Relaxed crystal structures

LiRhF4 (Cmmm), relaxed in r2SCAN:
{"group": "Cmmm", "cell": {"a": 6.45, "b": 6.784, "c": 3.054}, "sites": [["Li", "2a", 0, 0, 0], ["Rh", "2c", 0.5, 0, 0.5], ["F", "4h", 0.1955, 0, 0.5], ["F", "4i", 0, 0.31, 0]]}

NaRhF4 (Cmmm), relaxed in r2SCAN:
{"group": "Cmmm", "cell": {"a": 6.979, "b": 7.235, "c": 3.138}, "sites": [["Na", "2a", 0, 0, 0], ["Rh", "2c", 0.5, 0, 0.5], ["F", "4h", 0.2193, 0, 0.5], ["F", "4i", 0, 0.3258, 0]]}

AgRhF4 (P2/m), relaxed in r2SCAN:
{"group": "P2/m", "cell": {"a": 5.761, "b": 3.106, "c": 4.758, "beta": 90.52}, "sites": [["Rh", "1a", 0, 0, 0], ["Ag", "1h", 0.5, 0.5, 0.5], ["F", "2m", 0.2875, 0, 0.2286], ["F", "2n", 0.1244, 0.5, 0.779]]}

LiRhF4 (I41md), relaxed in r2SCAN:
{"group": "I4_1md", "cell": {"a": 6.527, "c": 6.17}, "sites": [["Li", "4a", 0, 0, 0], ["Rh", "4a", 0, 0, 0.4734], ["F", "8b", 0, 0.1958, 0.7284], ["F", "8b", 0, 0.1987, 0.2386]]}

LiRhF4 (P2/c), relaxed in r2SCAN:
{"group": "P2/c", "cell": {"a": 4.468, "b": 5.66, "c": 5.166, "beta": 92.25}, "sites": [["Rh", "2e", 0, 0.1412, 0.25], ["Li", "2f", 0.5, 0.6145, 0.25], ["F", "4g", 0.238, 0.1198, 0.93], ["F", "4g", 0.2571, 0.3777, 0.4195]]}

LiGaF4 (P2/c), relaxed in r2SCAN:
{"group": "P2/c", "cell": {"a": 4.573, "b": 5.501, "c": 4.921, "beta": 92.45}, "sites": [["Ga", "2e", 0, 0.1629, 0.25], ["Li", "2f", 0.5, 0.6353, 0.25], ["F", "4g", 0.2187, 0.1081, 0.9298], ["F", "4g", 0.2596, 0.375, 0.4107]]}
